Relaxed structures: Fm-3m Pt(100) on Pnma LaInO3(100)

6 cells of Pt(100) on 1 of LaInO3(100), with [011] along [001]; the film is strained by +2.8% and −1.5% in the plane and −1.2% along its normal. The learned potential PET-MAD placed the film on the substrate, for up to three pairs of terminations. DFT then relaxed up to 6 Å on each side of the interface, with the rest of the substrate held and the rest of the film rigid, and the same atoms of each slab alone.

The interface (In14La14O42Pt36), relaxed in r2SCAN+rVV10:
106
Lattice="5.7234 0 0 0 8.2268 0 0 0 44.8" pbc="T T F"
O 3.78 0.142 6.89
O 3.778 3.973 6.889
O 0.653 2.057 7.483
La 3.011 6.172 7.549
In 5.638 0.11 7.831
In 5.637 4.004 7.83
O 5.314 6.168 7.924
La 2.931 2.059 7.954
O 1.694 4.598 8.897
O 1.693 7.744 8.897
O 4.659 0.428 9.684
O 4.656 3.676 9.68
O 2.215 2.056 10.416
La 0.122 6.171 10.377
In 2.838 0.021 10.715
In 2.838 4.093 10.716
O 3.464 6.17 10.886
La 5.637 2.055 11.091
O 1.121 4.61 11.916
O 1.121 7.731 11.916
O 3.982 0.496 12.528
O 3.982 3.617 12.528
O 0.654 2.057 13.437
La 2.772 6.17 13.389
In 0 0 13.707
In 0 4.113 13.707
La 2.951 2.057 14.025
O 5.069 6.17 13.978
O 1.741 4.61 14.886
O 1.741 7.731 14.886
O 4.603 0.496 15.498
O 4.603 3.617 15.498
O 2.208 2.057 16.407
La 0.089 6.17 16.36
In 2.862 0 16.678
In 2.862 4.113 16.678
O 3.516 6.17 16.948
La 5.634 2.057 16.996
O 1.121 4.61 17.857
O 1.121 7.731 17.857
O 3.982 0.496 18.469
O 3.982 3.617 18.469
La 2.772 6.17 19.33
O 0.654 2.057 19.378
In 0 0 19.648
In 0 4.113 19.648
O 5.069 6.17 19.918
La 2.951 2.057 19.966
O 1.741 4.61 20.827
O 1.741 7.731 20.827
O 4.578 0.494 21.4
O 4.577 3.619 21.399
La 0.103 6.17 22.325
O 2.281 2.057 22.458
In 2.869 4.143 22.604
In 2.869 8.197 22.604
La 5.643 2.057 22.887
O 3.527 6.17 22.887
O 1.141 4.634 23.818
O 1.143 7.706 23.82
O 4.094 0.418 24.339
O 4.093 3.695 24.338
O 0.564 2.057 25.176
La 2.778 6.171 25.253
La 2.882 2.056 25.579
In 0.004 0.035 25.698
In 0.004 4.079 25.697
O 5.136 6.171 26
O 2.026 4.245 26.407
O 2.026 8.094 26.411
Pt 4.808 6.174 28.134
Pt 4.845 0.707 28.226
Pt 4.845 3.416 28.226
Pt 1.978 0.684 28.286
Pt 1.981 3.441 28.285
Pt 1.975 6.174 28.498
Pt 0.592 2.062 30.221
Pt 3.389 2.062 30.223
Pt 0.514 4.798 30.279
Pt 3.478 4.804 30.258
Pt 3.478 7.546 30.257
Pt 0.513 7.551 30.278
Pt 1.995 0.685 32.195
Pt 4.852 0.702 32.18
Pt 1.996 3.438 32.195
Pt 4.852 3.421 32.179
Pt 1.997 6.175 32.195
Pt 4.852 6.175 32.228
Pt 0.561 2.062 34.119
Pt 3.423 2.062 34.119
Pt 0.561 4.804 34.119
Pt 3.423 4.804 34.119
Pt 0.561 7.546 34.119
Pt 3.423 7.546 34.119
Pt 1.993 0.69 36.056
Pt 4.855 0.69 36.056
Pt 1.993 3.432 36.056
Pt 4.855 3.432 36.056
Pt 1.993 6.174 36.056
Pt 4.855 6.174 36.056
Pt 0.563 2.063 37.946
Pt 3.425 2.063 37.946
Pt 0.563 4.805 37.946
Pt 3.425 4.805 37.946
Pt 0.563 7.548 37.946
Pt 3.425 7.548 37.946

The strained slab of Fm-3m Pt(100) alone (Pt36), relaxed in r2SCAN+rVV10:
36
Lattice="5.7234 0 0 0 8.2268 0 0 0 23.04" pbc="T T F"
Pt 1.976 0.69 6.731
Pt 4.837 0.69 6.731
Pt 1.975 3.432 6.731
Pt 4.838 3.432 6.731
Pt 1.976 6.174 6.731
Pt 4.837 6.174 6.731
Pt 0.545 2.061 8.63
Pt 3.407 2.061 8.63
Pt 0.545 4.803 8.631
Pt 3.407 4.803 8.63
Pt 0.545 7.546 8.63
Pt 3.407 7.546 8.631
Pt 1.975 0.69 10.556
Pt 4.837 0.69 10.556
Pt 1.975 3.432 10.556
Pt 4.837 3.432 10.556
Pt 1.975 6.174 10.556
Pt 4.837 6.174 10.556
Pt 0.544 2.06 12.486
Pt 3.406 2.06 12.486
Pt 0.544 4.803 12.486
Pt 3.406 4.803 12.486
Pt 0.544 7.545 12.486
Pt 3.406 7.545 12.486
Pt 1.977 0.688 14.423
Pt 4.839 0.688 14.423
Pt 1.977 3.431 14.423
Pt 4.839 3.431 14.423
Pt 1.977 6.173 14.423
Pt 4.839 6.173 14.423
Pt 0.547 2.062 16.313
Pt 3.409 2.062 16.313
Pt 0.547 4.804 16.313
Pt 3.409 4.804 16.313
Pt 0.547 7.546 16.313
Pt 3.409 7.546 16.313
